Relaxed structures: P42/mnm GeO2(101) on Pnnm In4Te3(100)

3 cells of GeO2(101) on 1 of In4Te3(100), with [010] along [001]; the film is strained by +1.1% and +0.1% in the plane and −0.3% along its normal. The learned potential PET-MAD placed the film on the substrate, for up to three pairs of terminations. DFT then relaxed up to 6 Å on each side of the interface, with the rest of the substrate held and the rest of the film rigid, and the same atoms of each slab alone.

The interface (48 Ge, 32 In, 96 O and 24 Te atoms), relaxed in r2SCAN+rVV10:
200
Lattice="4.45 0 0 0 15.7779 0 0 0 57.6" pbc="T T F"
Te 0.011 1.457 6.851
Te 4.395 6.567 7.254
Te 0.019 11.995 7.296
In 2.164 8.26 8.022
In 2.206 2.698 8.059
In 2.762 14.669 8.056
In 2.252 10.992 8.773
In 2.682 5.177 9.314
In 2.378 1.448 10.826
Te 0.124 3.666 11.094
Te 0.016 14.301 11.106
In 2.187 7.253 11.194
Te 4.439 9.05 11.265
In 2.235 12.361 11.252
In 0 4.5 13.733
Te 2.225 1.207 13.815
Te 2.225 6.371 13.929
In 0 15.196 13.852
Te 2.225 11.444 13.973
In 0 9.024 14.388
In 0 12.879 15.404
In 0 2.899 16.048
In 0 6.754 17.064
Te 2.225 4.334 17.479
Te 2.225 9.407 17.523
In 0 0.582 17.6
Te 2.225 14.571 17.637
In 0 11.277 17.718
In 2.225 3.388 20.15
Te 0 6.682 20.232
Te 0 1.518 20.346
In 2.225 8.471 20.269
Te 0 12.223 20.39
In 2.225 14.643 20.805
In 2.225 10.788 21.821
In 2.225 4.99 22.465
In 2.225 1.135 23.481
Te 0 3.555 23.896
Te 0 14.259 23.94
In 2.225 7.307 24.017
Te 0 9.096 24.054
In 2.225 12.389 24.136
In 4.447 4.429 26.621
In 0.013 15.282 26.631
Te 2.239 1.26 26.652
Te 2.237 6.35 26.738
Te 2.241 11.395 26.784
In 4.43 8.836 27.264
In 4.444 12.886 28.036
In 0.16 3.199 29.17
In 0.453 7.09 30.122
In 0.182 0.615 30.19
In 0.427 11.544 30.424
Te 2.36 14.605 30.403
Te 2.356 4.512 30.461
Te 2.455 9.58 30.46
O 0.05 0.137 32.339
O 0.493 2.66 32.329
O 0.051 5.392 32.328
O 0.487 7.915 32.338
O 0.452 13.154 32.31
O 0.068 10.664 32.389
Ge 1.325 4.157 32.991
Ge 1.413 9.384 33.014
Ge 1.372 14.659 33.002
Ge 3.825 1.556 33.241
Ge 3.825 6.746 33.254
Ge 3.799 12.046 33.289
O 2.341 0.461 33.767
O 2.816 3.066 33.815
O 2.322 5.736 33.794
O 2.83 8.31 33.818
O 2.343 10.986 33.8
O 2.802 13.577 33.827
O 0.601 4.306 34.741
O 0.616 9.556 34.731
O 0.615 14.808 34.73
O 0.133 1.66 34.861
O 0.138 6.923 34.865
O 0.139 12.187 34.878
Ge 1.513 0.529 35.477
Ge 3.691 3.195 35.492
Ge 1.514 5.779 35.493
Ge 3.701 8.446 35.499
Ge 1.511 11.032 35.497
Ge 3.694 13.714 35.504
O 2.358 2.043 36.231
O 2.859 4.686 36.223
O 2.359 7.307 36.23
O 2.865 9.948 36.219
O 2.365 12.554 36.236
O 2.853 15.198 36.218
O 0.653 0.597 37.164
O 0.128 3.243 37.155
O 0.65 5.861 37.171
O 0.137 8.508 37.157
O 0.653 11.118 37.17
O 0.131 13.767 37.155
Ge 1.507 2.112 37.893
Ge 3.732 4.741 37.892
Ge 1.507 7.371 37.893
Ge 3.732 10 37.892
Ge 1.507 12.63 37.893
Ge 3.732 15.259 37.892
O 2.86 0.974 38.629
O 2.378 3.603 38.629
O 2.86 6.233 38.629
O 2.378 8.862 38.629
O 2.86 11.492 38.629
O 2.378 14.122 38.629
O 0.635 2.195 39.556
O 0.154 4.824 39.555
O 0.635 7.454 39.556
O 0.154 10.084 39.555
O 0.635 12.713 39.556
O 0.154 15.343 39.555
Ge 3.732 1.056 40.293
Ge 1.507 3.686 40.294
Ge 3.732 6.315 40.293
Ge 1.507 8.945 40.294
Ge 3.732 11.574 40.293
Ge 1.507 14.204 40.294
O 2.86 2.548 41.03
O 2.378 5.177 41.03
O 2.86 7.807 41.03
O 2.378 10.436 41.03
O 2.86 13.066 41.03
O 2.378 15.696 41.03
O 0.154 1.139 41.956
O 0.635 3.769 41.956
O 0.154 6.399 41.956
O 0.635 9.028 41.956
O 0.154 11.658 41.956
O 0.635 14.287 41.956
Ge 1.507 0 42.694
Ge 3.732 2.63 42.694
Ge 1.507 5.26 42.694
Ge 3.732 7.889 42.694
Ge 1.507 10.519 42.694
Ge 3.732 13.148 42.694
O 2.378 1.492 43.43
O 2.86 4.122 43.43
O 2.378 6.751 43.43
O 2.86 9.381 43.43
O 2.378 12.01 43.43
O 2.86 14.64 43.43
O 0.635 0.084 44.357
O 0.154 2.713 44.356
O 0.635 5.343 44.357
O 0.154 7.973 44.356
O 0.635 10.602 44.357
O 0.154 13.232 44.356
Ge 1.507 1.574 45.095
Ge 3.732 4.204 45.095
Ge 1.507 6.834 45.095
Ge 3.732 9.463 45.095
Ge 1.507 12.093 45.095
Ge 3.732 14.722 45.095
O 2.872 0.433 45.831
O 2.369 3.063 45.832
O 2.872 5.693 45.831
O 2.369 8.323 45.832
O 2.872 10.952 45.831
O 2.369 13.582 45.832
O 0.617 1.653 46.748
O 0.172 4.283 46.747
O 0.617 6.913 46.748
O 0.172 9.542 46.747
O 0.617 12.172 46.748
O 0.172 14.801 46.747
Ge 3.777 0.517 47.493
Ge 1.461 3.147 47.493
Ge 3.777 5.777 47.493
Ge 1.461 8.406 47.493
Ge 3.777 11.036 47.493
Ge 1.461 13.665 47.493
O 2.785 1.972 48.181
O 2.453 4.602 48.179
O 2.785 7.231 48.181
O 2.453 9.861 48.179
O 2.785 12.491 48.181
O 2.453 15.121 48.179
O 0.042 0.596 49.219
O 0.746 3.227 49.22
O 0.042 5.855 49.219
O 0.746 8.487 49.22
O 0.042 11.115 49.219
O 0.746 13.746 49.22
Ge 3.299 1.738 49.907
Ge 1.942 4.369 49.905
Ge 3.299 6.998 49.907
Ge 1.942 9.628 49.905
Ge 3.299 12.257 49.907
Ge 1.942 14.888 49.905
O 2.226 0.592 50.78
O 3.015 3.223 50.781
O 2.226 5.851 50.78
O 3.015 8.482 50.781
O 2.226 11.111 50.78
O 3.015 13.741 50.781

The strained slab of P42/mnm GeO2(101) alone (48 Ge and 96 O atoms), relaxed in r2SCAN+rVV10:
144
Lattice="4.45 0 0 0 15.7779 0 0 0 32" pbc="T T F"
O 0.025 0.431 6.72
O 0.801 3.062 6.72
O 0.023 5.694 6.723
O 0.798 8.332 6.725
O 0.023 10.959 6.723
O 0.797 13.586 6.722
Ge 4.168 1.914 7.589
Ge 1.104 4.544 7.591
Ge 4.17 7.177 7.593
Ge 1.106 9.813 7.596
Ge 4.167 12.439 7.594
Ge 1.102 15.063 7.598
O 2.29 0.443 8.276
O 2.982 3.073 8.269
O 2.293 5.699 8.27
O 2.984 8.336 8.273
O 2.296 10.967 8.275
O 2.979 13.593 8.277
O 0.251 1.705 9.309
O 0.573 4.339 9.312
O 0.248 6.969 9.315
O 0.571 9.597 9.315
O 0.251 12.229 9.313
O 0.574 14.857 9.319
Ge 1.569 0.53 10.008
Ge 3.704 3.159 10.002
Ge 1.569 5.79 10.002
Ge 3.704 8.42 10.004
Ge 1.569 11.049 10.003
Ge 3.704 13.679 10.005
O 2.854 4.653 10.748
O 2.414 7.287 10.745
O 2.859 9.914 10.747
O 2.415 12.543 10.747
O 2.858 15.172 10.747
O 2.418 2.024 10.751
O 0.663 0.617 11.668
O 0.163 3.246 11.661
O 0.66 5.878 11.661
O 0.165 8.51 11.66
O 0.659 11.139 11.661
O 0.161 13.765 11.665
Ge 1.524 2.108 12.402
Ge 3.749 4.737 12.402
Ge 1.524 7.367 12.402
Ge 3.749 9.996 12.402
Ge 1.524 12.626 12.402
Ge 3.749 15.256 12.402
O 2.877 0.97 13.138
O 2.395 3.599 13.138
O 2.877 6.229 13.138
O 2.395 8.859 13.138
O 2.877 11.489 13.138
O 2.395 14.118 13.138
O 0.652 2.191 14.065
O 0.171 4.821 14.064
O 0.652 7.45 14.065
O 0.171 10.08 14.064
O 0.652 12.71 14.065
O 0.171 15.339 14.064
Ge 3.749 1.052 14.802
Ge 1.524 3.682 14.803
Ge 3.749 6.311 14.802
Ge 1.524 8.941 14.803
Ge 3.749 11.57 14.802
Ge 1.524 14.2 14.803
O 2.877 2.544 15.539
O 2.395 5.173 15.539
O 2.877 7.803 15.539
O 2.395 10.433 15.539
O 2.877 13.063 15.539
O 2.395 15.692 15.539
O 0.171 1.136 16.465
O 0.652 3.765 16.465
O 0.171 6.395 16.465
O 0.652 9.024 16.465
O 0.171 11.654 16.465
O 0.652 14.284 16.465
Ge 3.749 2.626 17.203
Ge 1.524 5.256 17.203
Ge 3.749 7.885 17.203
Ge 1.524 10.515 17.203
Ge 3.749 13.144 17.203
Ge 1.524 15.774 17.203
O 2.395 1.488 17.939
O 2.877 4.118 17.939
O 2.395 6.747 17.939
O 2.877 9.377 17.939
O 2.395 12.007 17.939
O 2.877 14.637 17.939
O 0.652 0.08 18.866
O 0.171 2.71 18.866
O 0.652 5.339 18.866
O 0.171 7.969 18.866
O 0.652 10.598 18.866
O 0.171 13.228 18.866
Ge 1.524 1.571 19.604
Ge 3.749 4.2 19.604
Ge 1.524 6.83 19.604
Ge 3.749 9.459 19.604
Ge 1.524 12.089 19.604
Ge 3.749 14.718 19.604
O 2.889 0.43 20.34
O 2.385 3.059 20.341
O 2.889 5.689 20.34
O 2.385 8.319 20.341
O 2.889 10.948 20.34
O 2.385 13.578 20.341
O 0.634 1.65 21.257
O 0.188 4.279 21.256
O 0.634 6.909 21.257
O 0.188 9.538 21.256
O 0.634 12.168 21.257
O 0.188 14.797 21.256
Ge 3.794 0.514 22.002
Ge 1.478 3.143 22.002
Ge 3.794 5.773 22.002
Ge 1.478 8.402 22.002
Ge 3.794 11.032 22.002
Ge 1.478 13.662 22.002
O 2.802 1.968 22.69
O 2.47 4.598 22.688
O 2.802 7.228 22.69
O 2.47 9.858 22.688
O 2.802 12.487 22.69
O 2.47 15.117 22.688
O 0.059 0.593 23.728
O 0.763 3.224 23.729
O 0.059 5.852 23.728
O 0.763 8.483 23.729
O 0.059 11.111 23.728
O 0.763 13.742 23.729
Ge 3.316 1.735 24.416
Ge 1.959 4.365 24.414
Ge 3.316 6.994 24.416
Ge 1.959 9.625 24.414
Ge 3.316 12.253 24.416
Ge 1.959 14.884 24.414
O 2.243 0.589 25.289
O 3.032 3.219 25.29
O 2.243 5.848 25.289
O 3.032 8.478 25.29
O 2.243 11.107 25.289
O 3.032 13.738 25.29

The interface (48 Ge, 32 In, 96 O and 24 Te atoms), relaxed in r2SCAN+rVV10:
200
Lattice="4.45 0 0 0 15.7779 0 0 0 60.48" pbc="T T F"
In 0.001 3.001 7.687
In 0.008 6.773 9.095
In 4.436 0.456 9.437
Te 2.225 4.327 9.47
Te 2.228 9.935 9.461
Te 2.208 14.164 9.562
In 0.001 11.837 9.998
In 2.219 8.676 12.095
In 2.216 3.445 12.156
Te 4.447 6.878 12.203
Te 4.443 1.554 12.291
In 2.223 14.876 12.732
Te 4.447 12.405 12.76
In 2.225 10.788 13.883
In 2.225 4.99 14.527
In 2.225 1.135 15.543
Te 0 3.555 15.959
Te 0 14.259 16.002
In 2.225 7.307 16.079
Te 0 9.096 16.116
In 2.225 12.389 16.198
In 0 4.5 18.63
Te 2.225 1.207 18.712
In 0 15.196 18.749
Te 2.225 6.371 18.825
Te 2.225 11.444 18.869
In 0 9.024 19.284
In 0 12.879 20.3
In 0 2.899 20.944
In 0 6.754 21.96
Te 2.225 4.334 22.376
Te 2.225 9.407 22.42
In 0 0.582 22.496
Te 2.225 14.571 22.533
In 0 11.277 22.615
In 2.225 3.388 25.047
Te 0 6.682 25.129
Te 0 1.518 25.242
In 2.225 8.471 25.166
Te 0 12.223 25.286
In 2.225 14.643 25.701
In 2.225 10.788 26.718
In 2.225 4.99 27.362
In 2.185 1.284 28.182
Te 0.01 9.165 28.77
In 2.213 12.647 28.832
Te 4.441 14.491 28.783
Te 4.439 3.618 28.867
In 2.241 7.35 28.899
Te 2.143 11.693 31.614
In 0.131 4.716 31.829
Te 2.304 6.768 31.8
In 4.366 0.377 32.137
In 0.102 9.023 32.068
In 4.352 13.399 32.085
Te 2.122 2.131 32.327
O 0.336 0.187 34.333
O 4.31 2.849 34.35
O 0.368 5.412 34.296
O 4.418 8.07 34.315
O 0.363 10.685 34.303
O 4.358 13.339 34.329
Ge 1.183 1.708 35.027
Ge 1.124 6.859 35.114
Ge 1.131 12.095 35.142
Ge 3.67 4.257 35.202
Ge 3.664 9.501 35.163
Ge 3.628 14.781 35.199
O 2.627 0.554 35.791
O 2.141 3.229 35.79
O 2.647 5.804 35.771
O 2.154 8.425 35.769
O 2.634 11.057 35.803
O 2.142 13.71 35.778
O 0.433 1.774 36.763
O 4.389 4.411 36.849
O 0.403 7.022 36.797
O 4.392 9.657 36.824
O 0.394 12.298 36.802
O 4.391 14.924 36.827
Ge 3.499 0.678 37.48
Ge 1.312 3.262 37.499
Ge 3.479 5.911 37.508
Ge 1.316 8.534 37.488
Ge 3.481 11.168 37.507
Ge 1.32 13.803 37.503
O 2.663 2.171 38.225
O 2.146 4.792 38.23
O 2.642 7.414 38.229
O 2.153 10.046 38.235
O 2.648 12.678 38.233
O 2.162 15.315 38.232
O 4.375 0.734 39.156
O 0.443 3.345 39.173
O 4.365 5.977 39.171
O 0.442 8.602 39.164
O 4.373 11.239 39.165
O 0.441 13.869 39.173
Ge 3.519 2.224 39.899
Ge 1.294 4.854 39.9
Ge 3.519 7.483 39.899
Ge 1.294 10.114 39.9
Ge 3.519 12.743 39.899
Ge 1.294 15.373 39.9
O 2.166 1.086 40.636
O 2.648 3.716 40.636
O 2.166 6.346 40.636
O 2.648 8.976 40.636
O 2.166 11.605 40.636
O 2.648 14.235 40.636
O 4.391 2.308 41.562
O 0.423 4.937 41.563
O 4.391 7.567 41.562
O 0.423 10.197 41.563
O 4.391 12.826 41.562
O 0.423 15.456 41.563
Ge 1.294 1.169 42.3
Ge 3.519 3.798 42.3
Ge 1.294 6.428 42.3
Ge 3.519 9.057 42.3
Ge 1.294 11.688 42.3
Ge 3.519 14.317 42.3
O 2.648 0.031 43.037
O 2.166 2.66 43.036
O 2.648 5.29 43.037
O 2.166 7.92 43.036
O 2.648 10.55 43.037
O 2.166 13.179 43.036
O 0.423 1.252 43.963
O 4.391 3.882 43.963
O 0.423 6.511 43.963
O 4.391 9.141 43.963
O 0.423 11.771 43.963
O 4.391 14.401 43.963
Ge 3.519 0.113 44.701
Ge 1.294 2.743 44.701
Ge 3.519 5.372 44.701
Ge 1.294 8.002 44.701
Ge 3.519 10.631 44.701
Ge 1.294 13.261 44.701
O 2.648 1.605 45.437
O 2.166 4.234 45.437
O 2.648 6.864 45.437
O 2.166 9.494 45.437
O 2.648 12.124 45.437
O 2.166 14.753 45.437
O 4.391 0.197 46.363
O 0.423 2.826 46.364
O 4.391 5.456 46.363
O 0.423 8.085 46.364
O 4.391 10.715 46.363
O 0.423 13.345 46.364
Ge 3.519 1.687 47.101
Ge 1.294 4.317 47.102
Ge 3.519 6.946 47.101
Ge 1.294 9.576 47.102
Ge 3.519 12.205 47.101
Ge 1.294 14.835 47.102
O 2.156 0.547 47.839
O 2.659 3.176 47.838
O 2.156 5.806 47.839
O 2.659 8.435 47.838
O 2.156 11.065 47.839
O 2.659 13.695 47.838
O 4.409 1.766 48.754
O 0.404 4.396 48.755
O 4.409 7.025 48.754
O 0.404 9.655 48.755
O 4.409 12.285 48.754
O 0.404 14.915 48.755
Ge 1.248 0.63 49.499
Ge 3.564 3.26 49.5
Ge 1.248 5.889 49.499
Ge 3.564 8.519 49.5
Ge 1.248 11.149 49.499
Ge 3.564 13.778 49.5
O 2.24 2.085 50.186
O 2.572 4.715 50.187
O 2.24 7.345 50.186
O 2.572 9.974 50.187
O 2.24 12.604 50.186
O 2.572 15.233 50.187
O 0.533 0.711 51.227
O 4.28 3.339 51.226
O 0.533 5.97 51.227
O 4.28 8.598 51.226
O 0.533 11.229 51.227
O 4.28 13.857 51.226
Ge 1.729 1.852 51.912
Ge 3.086 4.481 51.914
Ge 1.729 7.112 51.912
Ge 3.086 9.74 51.914
Ge 1.729 12.371 51.912
Ge 3.086 14.999 51.914
O 2.803 0.706 52.788
O 2.013 3.335 52.787
O 2.803 5.965 52.788
O 2.013 8.594 52.787
O 2.803 11.225 52.788
O 2.013 13.853 52.787
